Relaxed point defects in SiB3 (Imma)

Each is one defect in a periodic cell, named by the atoms that it adds and removes. Nearby atoms may have rearranged, and its site needn't be the most stable one. Unless it was free, the lattice is the bulk crystal's, which may come from another functional.

Bi in place of one Si atom (B96BiSi31, charge +1), loosely relaxed in r2SCAN:
128
Lattice="8.3634 0 6.2053 -8.3634 0 6.2053 0 -12.5546 0" pbc="T T T"
Si 0.005 -10.615 0.015
Si -0.007 -8.217 0.015
B -0.035 -11.67 1.688
B -0.034 -7.164 1.689
B -0.018 -5.367 1.676
B -0.022 -0.911 1.675
B -1.483 -6.261 2.135
B 1.445 -6.253 2.123
B -1.485 -0.016 2.136
B 1.443 -0.028 2.12
Si -1.957 -3.138 2.695
Si 1.936 -3.14 2.694
B 0.837 -11.275 3.099
B -0.958 -11.174 3.109
B -0.959 -7.66 3.107
B 0.835 -7.559 3.101
B -0.942 -4.839 3.084
B 0.913 -4.832 3.085
Si -4.196 -4.329 3.116
Si 4.194 -4.332 3.116
Si 4.184 -1.947 3.116
B -0.943 -1.441 3.086
B 0.911 -1.446 3.082
Bi 2.033 -9.412 3.383
Si -1.932 -9.416 3.49
B -1.483 -6.227 4.058
B 1.446 -6.22 4.069
B 1.448 -0.061 4.067
B -1.481 -0.05 4.06
B -0.026 -11.722 4.525
B -0.031 -7.112 4.526
B -0.019 -5.312 4.491
B -0.017 -0.967 4.491
B -4.181 -11.688 4.783
B 4.211 -11.696 4.79
B -4.186 -7.144 4.783
B 4.207 -7.136 4.79
B -4.192 -5.337 4.811
B 4.186 -5.337 4.813
B -4.189 -0.941 4.811
B 4.188 -0.941 4.813
B -5.646 -6.257 5.247
B 2.721 -6.256 5.227
B -2.728 -6.241 5.228
B -5.644 -0.019 5.244
B -2.726 -0.039 5.231
B 2.722 -0.02 5.225
B 5.653 -6.241 5.255
B 5.655 -0.038 5.257
Si -6.105 -9.415 5.817
Si -2.25 -9.417 5.795
Si 6.121 -9.417 5.84
Si 2.255 -9.416 5.951
B -3.243 -11.153 6.177
B 3.267 -11.152 6.188
B 5.121 -11.153 6.201
B -5.103 -11.144 6.194
Si -0.013 -10.62 6.213
Si -0.025 -8.214 6.215
B -5.105 -7.69 6.196
B -3.245 -7.678 6.175
B 3.266 -7.681 6.191
B 5.119 -7.678 6.2
B -5.111 -4.86 6.221
B -3.257 -4.853 6.209
B 3.249 -4.861 6.213
B 5.103 -4.851 6.221
Si -0.002 -4.327 6.193
Si -0.012 -1.951 6.193
B -5.112 -1.418 6.218
B -3.258 -1.425 6.212
B 3.247 -1.417 6.211
B 5.102 -1.426 6.223
Si -6.112 -3.138 6.606
Si -2.255 -3.14 6.602
Si 2.248 -3.138 6.595
Si 6.101 -3.14 6.605
B -2.709 -6.28 7.149
B -5.643 -12.539 7.174
B 2.718 -12.539 7.16
B -5.641 -6.292 7.176
B 2.719 -6.292 7.163
B 5.636 -6.277 7.173
B -2.71 0.001 7.151
B 5.635 -0.003 7.174
B -4.157 -11.637 7.584
B 4.181 -11.634 7.598
B -4.155 -7.196 7.584
B 4.183 -7.199 7.598
B -4.174 -5.397 7.619
B 4.174 -5.395 7.622
B -4.178 -0.881 7.619
B 4.17 -0.883 7.621
B -0.001 -11.624 7.915
B 0.001 -7.208 7.914
B 0.006 -5.403 7.885
B 0.002 -0.875 7.885
B -1.461 -12.545 8.337
B 1.464 -12.537 8.335
B -1.459 -6.285 8.335
B 1.465 -6.298 8.338
Si -1.927 -3.138 8.902
Si 1.929 -3.14 8.901
B -0.917 -11.161 9.324
B 0.936 -11.145 9.319
Si -3.956 -10.679 9.285
Si 4.18 -10.613 9.29
Si -3.962 -8.152 9.285
Si 4.169 -8.22 9.29
B -0.92 -7.671 9.322
B 0.934 -7.687 9.322
B -0.923 -4.859 9.289
B 0.933 -4.862 9.289
Si 4.156 -1.948 9.321
B -0.925 -1.419 9.291
B 0.932 -1.416 9.287
Si -1.87 -9.414 9.745
Si 1.931 -9.417 9.708
B 1.465 -6.256 10.273
B -1.458 -6.243 10.278
B -1.457 -0.032 10.28
B 1.468 -0.024 10.27
B 0.007 -11.69 10.727
B 0.002 -7.143 10.727
B 0.006 -5.337 10.695
B 0.008 -0.941 10.694
Si -0.001 -4.321 12.383
Si -0.011 -1.957 12.383
